Relaxed crystal structures

GdAl3(BO3)4 (C2), relaxed in r2SCAN:
{"group": "C2", "cell": {"a": 7.221, "b": 9.32, "c": 16.178, "beta": 90.5}, "sites": [["Gd", "2a", 0, 0, 0], ["Gd", "4c", 0.1703, 0.9294, 0.668], ["Al", "2a", 0, 0.5533, 0], ["Al", "4c", 0.0376, 0.214, 0.8143], ["Al", "4c", 0.1299, 0.7156, 0.8523], ["Al", "4c", 0.1673, 0.3752, 0.6656], ["Al", "4c", 0.2034, 0.7078, 0.4813], ["B", "2b", 0, 0.4307, 0.5], ["B", "2b", 0, 0.9873, 0.5], ["B", "4c", 0.035, 0.6517, 0.3145], ["B", "4c", 0.1301, 0.1515, 0.3524], ["B", "4c", 0.1666, 0.4933, 0.1634], ["B", "4c", 0.1658, 0.936, 0.1699], ["B", "4c", 0.2026, 0.2775, 0.9814], ["O", "2b", 0, 0.5791, 0.5], ["O", "2b", 0, 0.8391, 0.5], ["O", "4c", 0.008, 0.2281, 0.3031], ["O", "4c", 0.023, 0.507, 0.3255], ["O", "4c", 0.0316, 0.8682, 0.1234], ["O", "4c", 0.0379, 0.5682, 0.1177], ["O", "4c", 0.0686, 0.7274, 0.7411], ["O", "4c", 0.0982, 0.2031, 0.9255], ["O", "4c", 0.1248, 0.3563, 0.5492], ["O", "4c", 0.1396, 0.0064, 0.3414], ["O", "4c", 0.1388, 0.0558, 0.5423], ["O", "4c", 0.1593, 0.7265, 0.3635], ["O", "4c", 0.1645, 0.3451, 0.1678], ["O", "4c", 0.1683, 0.0844, 0.1659], ["O", "4c", 0.1748, 0.7005, 0.9699], ["O", "4c", 0.192, 0.422, 0.9936], ["O", "4c", 0.1989, 0.0614, 0.7906], ["O", "4c", 0.2063, 0.3606, 0.784], ["O", "4c", 0.2342, 0.2271, 0.4079]]}

Al3BO6 (Pnma), relaxed in BEEF-vdW:
{"group": "Pbnm", "cell": {"a": 4.333, "b": 9.624, "c": 8.196}, "sites": [["Al", "8d", 0.9869, 0.6255, 0.4351], ["Al", "4c", 0.9681, 0.9109, 0.25], ["B", "4c", 0.4123, 0.7159, 0.25], ["O", "4c", 0.7464, 0.7172, 0.25], ["O", "4c", 0.2702, 0.5747, 0.25], ["O", "8d", 0.2536, 0.7867, 0.1056], ["O", "8d", 0.7291, 0.9647, 0.083]]}

LiAl3B2O8 (P21/c), relaxed in r2SCAN:
{"group": "P2_1/n", "cell": {"a": 4.317, "b": 9.361, "c": 5.415, "beta": 90.26}, "sites": [["Al", "2a", 0, 0, 0], ["Li", "2d", 0, 0, 0.5], ["Al", "4e", 0.9937, 0.2738, 0.2476], ["B", "4e", 0.4285, 0.0912, 0.2537], ["O", "4e", 0.7576, 0.0973, 0.2387], ["O", "4e", 0.2112, 0.4456, 0.2572], ["O", "4e", 0.2623, 0.1622, 0.0248], ["O", "4e", 0.2838, 0.1714, 0.4563]]}

Al3BO6 (Cm), relaxed in r2SCAN:
{"group": "Cm", "cell": {"a": 15.131, "b": 5.636, "c": 7.39, "beta": 89.29}, "sites": [["Al", "4b", 0.384, 0.2577, 0], ["Al", "4b", 0.6211, 0.2536, 0.495], ["Al", "2a", 0.2493, 0, 0.1895], ["Al", "2a", 0.7589, 0, 0.6645], ["Al", "2a", 0.0568, 0, 0.1764], ["Al", "2a", 0.9402, 0, 0.6609], ["Al", "2a", 0.2065, 0, 0.8311], ["B", "2a", 0.7917, 0, 0.3231], ["B", "2a", 0.5177, 0, 0.218], ["B", "2a", 0.4851, 0, 0.7114], ["O", "4b", 0.0526, 0.2902, 0.2787], ["O", "4b", 0.9485, 0.2908, 0.7715], ["O", "4b", 0.3065, 0.2852, 0.2127], ["O", "4b", 0.6944, 0.2554, 0.6962], ["O", "2a", 0.1508, 0, 0.0372], ["O", "2a", 0.8503, 0, 0.5011], ["O", "2a", 0.9562, 0, 0.0661], ["O", "2a", 0.0472, 0, 0.5675], ["O", "2a", 0.175, 0, 0.3736], ["O", "2a", 0.8324, 0, 0.8559], ["O", "2a", 0.7016, 0, 0.4163], ["O", "2a", 0.3089, 0, 0.9499], ["O", "2a", 0.4503, 0, 0.0983], ["O", "2a", 0.5544, 0, 0.5921]]}
